Relaxed surfaces of NaWO3 (Pm-3m)

Miller indices refer to the conventional cell with roughly a = 4.0 Å. A slab's termination, or an adsorbate's site, needn't be the most stable one. Unless it was free, the lattice is the bulk crystal's, which may come from another functional.

A (100) slab with H added as an adsorbate (HNa4O12W4), relaxed in RPBE with the first 10 atoms held:
21
Lattice="3.9327 3.9327 0 -3.9327 3.9327 0 0 0 20.7191" pbc="T T F"
Na 0 0 6.288
O -1.966 1.966 6.275
O 1.966 1.966 6.275
Na 0 3.933 6.288
W -1.966 1.966 8.126
O 0 1.966 8.126
W 1.966 1.966 8.126
O -1.966 3.933 8.126
O 1.966 3.933 8.126
O 0 5.899 8.126
O 1.967 1.966 10.092
O -1.966 1.966 10.16
Na -3.932 3.931 10.221
Na 0.001 3.934 10.221
W -1.965 1.966 12.04
O -0.008 1.966 12.18
O -1.965 3.923 12.179
O 1.968 3.942 12.179
W -1.965 5.899 12.232
O 0.011 5.899 12.18
H 1.966 1.966 13.974
